Relaxed crystal structures

Sm2AlS (Cmcm), relaxed in r2SCAN:
{"group": "Cmcm", "cell": {"a": 4.081, "b": 23.007, "c": 4.193}, "sites": [["Sm", "4c", 0, 0.0729, 0.25], ["Sm", "4c", 0, 0.3143, 0.25], ["Al", "4c", 0, 0.4639, 0.25], ["S", "4c", 0, 0.1935, 0.25]]}
